Relaxed surfaces of BiN9 (P-1)

Miller indices refer to the conventional cell with roughly a = 6.5 Å, b = 6.8 Å, c = 7.0 Å, alpha = 81.7°, beta = 67.5°, gamma = 83.0°. A slab's termination, or an adsorbate's site, needn't be the most stable one. Unless it was free, the lattice is the bulk crystal's, which may come from another functional.

A (010) slab with H added as an adsorbate (4 Bi, 1 H and 36 N atoms, net moment 1 μB), relaxed in r2SCAN+rVV10 with the first 20 atoms held:
41
Lattice="6.3972 0 0 -2.4395 6.3409 0 0 0 27.5747" pbc="T T F"
N 4.331 1.745 5.919
N 3.573 4.842 6.562
N 4.59 2.042 6.983
N 2.758 5.246 7.249
N 1.592 2.593 7.566
N 1.268 1.582 7.991
N 1.916 5.682 8.005
N 4.862 2.374 8.128
N 0.879 0.541 8.457
Bi -0.406 4.632 8.678
Bi 5.232 0.696 9.716
N 4.032 4.81 9.969
N -0.002 2.981 10.326
N 3.54 3.746 10.264
N 0.566 5.948 10.355
N 3.107 2.727 10.535
N 2.242 0.046 11.189
N 0.389 3.297 11.421
N 1.511 0.461 11.957
N 0.789 3.586 12.45
N 4.876 0.878 12.607
N 4.115 4.01 13.163
N 5.301 1.164 13.63
N 3.351 4.425 13.902
N 2.583 1.711 14.571
N 5.716 1.463 14.718
N 2.575 4.873 14.717
N 2.137 0.697 14.832
N -0.811 5.975 15.112
Bi 0.348 3.739 15.276
N 4.664 3.826 16.446
Bi 3.711 6.117 16.449
N 0.755 2.092 16.929
N 4.329 2.837 17.043
N 1.132 5.076 17.147
N 4.053 1.873 17.594
N 0.47 5.562 18.019
N 1 2.378 18.084
N -0.753 5.836 18.258
N 1.233 2.613 19.174
H -0.804 6.27 19.179

A (010) slab (4 Bi and 36 N atoms), relaxed in r2SCAN+rVV10 with the first 20 atoms held:
40
Lattice="6.3972 0 0 -2.4395 6.3409 0 0 0 27.5747" pbc="T T F"
N 4.331 1.745 5.919
N 3.573 4.842 6.562
N 4.59 2.042 6.983
N 2.758 5.246 7.249
N 1.592 2.593 7.566
N 1.268 1.582 7.991
N 1.916 5.682 8.005
N 4.862 2.374 8.128
N 0.879 0.541 8.457
Bi -0.406 4.632 8.678
Bi 5.232 0.696 9.716
N 4.032 4.81 9.969
N -0.002 2.981 10.326
N 3.54 3.746 10.264
N 0.566 5.948 10.355
N 3.107 2.727 10.535
N 2.242 0.046 11.189
N 0.389 3.297 11.421
N 1.511 0.461 11.957
N 0.789 3.586 12.45
N 4.87 0.907 12.624
N 4.151 4.03 13.117
N 5.271 1.194 13.654
N 3.421 4.444 13.885
N 2.553 1.765 14.542
N 5.664 1.51 14.749
N 2.655 4.883 14.718
N 2.121 0.744 14.812
N -0.809 6.021 15.106
Bi 0.43 3.792 15.359
Bi 3.626 6.198 16.396
N 4.781 3.951 16.619
N 0.796 2.116 16.948
N 4.388 2.908 17.08
N 1.31 5.145 17.07
N 4.061 1.896 17.5
N 0.468 5.584 17.825
N 1.066 2.447 18.094
N -0.349 5.989 18.509
N 1.324 2.747 19.157

A (010) slab (4 Bi and 36 N atoms), relaxed in r2SCAN+rVV10:
40
Lattice="6.3972 0 0 -2.4395 6.3409 0 0 0 27.5747" pbc="T T F"
N 4.336 1.742 7.168
N 3.581 4.84 7.814
N 4.595 2.039 8.232
N 2.765 5.244 8.5
N 1.598 2.591 8.816
N 1.275 1.58 9.241
N 1.922 5.679 9.255
N 4.868 2.371 9.377
N 0.886 0.539 9.708
Bi -0.4 4.629 9.928
Bi 5.238 0.694 10.966
N 4.038 4.807 11.219
N 3.544 3.744 11.513
N 0.003 2.977 11.575
N 0.572 5.945 11.605
N 3.111 2.724 11.783
N 2.246 0.043 12.438
N 0.392 3.294 12.671
N 1.516 0.459 13.206
N 0.789 3.583 13.701
N 4.874 0.901 13.873
N 4.147 4.025 14.369
N 5.272 1.19 14.904
N 3.417 4.441 15.136
N 2.553 1.76 15.791
N 5.66 1.506 16
N 2.652 4.88 15.97
N 2.119 0.74 16.062
N -0.814 6.018 16.356
Bi 0.426 3.79 16.609
Bi 3.624 6.196 17.647
N 4.777 3.945 17.867
N 0.795 2.113 18.198
N 4.388 2.904 18.333
N 1.302 5.145 18.32
N 4.065 1.893 18.758
N 0.459 5.581 19.075
N 1.068 2.445 19.342
N -0.357 5.985 19.761
N 1.328 2.742 20.406

A (111) slab (6 Bi and 54 N atoms), relaxed in r2SCAN+rVV10:
60
Lattice="7.4746 0 0 3.7512 7.8522 0 0 0 28.5656" pbc="T T F"
N 7.931 3.705 6.955
N 5.156 0.02 7.719
N 7.468 3.091 7.79
N 10.051 7.531 7.926
N 3.649 7.18 8.105
N 6.968 2.426 8.685
Bi 4.54 1.887 8.763
N 6.596 6.123 9.134
N 6.517 7.242 9.285
N 2.69 0.605 9.431
N 2.273 3.277 9.594
N 2.211 4.419 9.989
N 9.644 5.495 10.365
Bi 8.271 1.808 10.549
N 5.581 1.111 10.62
N 5.016 4.115 10.708
N 6.094 3.996 11.07
N 4.984 0.372 11.367
N 7.236 3.829 11.415
N 4.602 7.012 11.789
N 8.192 7.54 12.1
N 4.104 6.292 12.526
N 1.988 2.82 12.56
N 3.129 2.656 12.912
N 4.204 2.53 13.278
N 3.592 5.513 13.286
Bi 8.483 4.868 13.355
N 6.974 1.236 13.709
N 6.931 2.325 14.037
N 6.411 6.121 14.204
N 6.888 3.492 14.362
N 6.368 7.289 14.528
N 2.573 0.526 14.857
Bi 4.815 4.745 15.211
N 2.232 4.101 15.279
N 9.094 7.083 15.288
N 10.169 6.957 15.653
N 1.72 3.321 16.04
N 3.836 6.794 16.006
N 5.107 2.073 16.466
N 8.697 2.601 16.776
N 4.564 1.39 17.199
N 6.063 5.784 17.151
N 7.205 5.618 17.495
N 3.966 0.65 17.945
N 8.283 5.498 17.858
Bi 5.028 7.805 18.017
N 3.655 4.118 18.2
N 3.612 5.194 18.577
N 3.551 6.336 18.971
N 6.857 1.157 19.135
N 6.782 2.371 19.281
N 6.703 3.49 19.431
Bi 8.759 7.726 19.802
N 6.331 7.188 19.881
N 2.175 2.434 20.461
N 3.248 2.082 20.64
N 4.392 1.741 20.846
N 5.831 6.522 20.776
N 5.367 5.909 21.61

A (1-11) slab (6 Bi and 54 N atoms), relaxed in r2SCAN+rVV10 with the first 34 atoms held:
60
Lattice="7.4746 0 0 3.0511 9.3826 0 0 0 29.3139" pbc="T T F"
N 3.01 2.887 11.936
N 5.37 1.26 12.073
N 5.566 6.036 12.197
N 2.822 6.928 12.201
N 9.217 7.296 12.245
N 8.069 7.656 12.342
N 3.49 3.755 12.507
N 7.4 3.485 12.974
N 5.872 8.967 13.139
N 4.723 9.326 13.236
N 0.593 0.312 13.279
N 5.324 1.204 13.284
N 5.519 5.98 13.408
N 7.88 4.353 13.545
N 8.365 5.256 14.172
N 5.269 1.124 14.418
Bi 7.109 7.298 14.541
Bi 3.444 5.483 14.773
N 2.234 2.275 14.896
N 9.663 7.525 15.142
N 10.149 8.428 15.769
N 5.034 6.801 15.906
N 2.179 2.194 16.03
N 6.91 3.086 16.034
N 5.83 3.455 16.078
N 4.682 3.814 16.175
N 3.154 9.296 16.34
N 7.064 9.026 16.807
N 2.484 5.125 16.972
N 8.811 5.485 17.069
N 7.731 5.853 17.113
N 4.988 6.745 17.117
N 2.132 2.138 17.241
N 4.492 0.511 17.378
N 5.868 0.318 7.177
N 5.834 0.473 8.295
N 3.016 1.105 8.356
N 1.979 1.6 8.437
N 0.897 2.107 8.53
N 3.243 7.427 9.125
N 5.777 0.639 9.513
N 3.699 8.254 9.753
N 4.205 9.119 10.454
Bi 7.504 1.691 10.618
Bi 3.795 0.013 10.935
N 5.624 6.1 11.062
N 2.529 1.983 11.304
N 4.973 1.415 18.009
N 4.929 6.681 18.252
Bi 3.707 3.385 18.379
Bi 7.473 1.707 18.696
N 6.349 3.662 18.86
N 6.855 4.527 19.56
N 1.725 2.76 19.801
N 7.311 5.354 20.189
N 6.606 1.292 20.784
N 5.523 1.798 20.876
N 4.486 2.293 20.958
N 1.669 2.925 21.019
N 1.634 3.081 22.137

A (10-1) slab (6 Bi and 54 N atoms), relaxed in r2SCAN+rVV10:
60
Lattice="6.7459 0 0 1.9899 10.6928 0 0 0 28.3654" pbc="T T F"
N 6.44 4.973 7.604
N 2.62 5.863 8.387
N 2.625 4.738 8.641
N 5.871 5.04 8.582
N 2.63 3.571 8.908
N 5.995 8.053 9.245
N 5.263 5.088 9.646
N 7.077 8.063 9.763
N 8.122 8.113 10.241
Bi 4.232 7.084 10.343
Bi 4.189 3.066 10.53
N 6.955 2.22 10.576
N 4.407 0.011 10.89
N 1.228 2.194 11.09
N 2.304 2.144 11.631
N 3.458 4.98 11.572
N 7.079 4.991 12.024
N 6.132 10.522 11.984
N 6.449 5.934 12.069
N 5.739 6.921 12.099
N 3.602 8.461 12.491
N 2.911 9.457 12.538
N 2.275 10.402 12.586
N 3.024 4.835 12.691
N 4.713 2.542 13.005
N 5.841 10.381 13.152
N 5.794 2.491 13.525
N 2.609 4.669 13.737
N 6.809 2.46 14.054
Bi 2.777 1.604 14.187
Bi 5.214 8.249 14.178
N 7.928 7.393 14.311
N 5.382 5.183 14.628
N 2.196 7.362 14.84
N 4.139 10.165 15.213
N 3.278 7.311 15.36
N 4.967 5.018 15.674
N 5.08 0.395 15.828
N 7.706 10.143 15.779
N 4.388 1.391 15.874
N 2.252 2.931 16.267
N 1.542 3.919 16.296
N 0.912 4.861 16.341
N 3.849 10.023 16.382
N 5.687 7.709 16.735
N 4.532 4.872 16.793
N 6.763 7.659 17.275
N 3.584 9.842 17.475
Bi 3.802 6.786 17.835
N 7.781 7.633 17.789
Bi 3.758 2.768 18.022
N 6.615 1.739 18.124
N 0.914 1.789 18.602
N 2.727 4.765 18.72
N 1.996 1.8 19.121
N 5.36 6.282 19.457
N 5.365 5.115 19.724
N 2.12 4.812 19.784
N 5.371 3.989 19.978
N 1.551 4.88 20.761
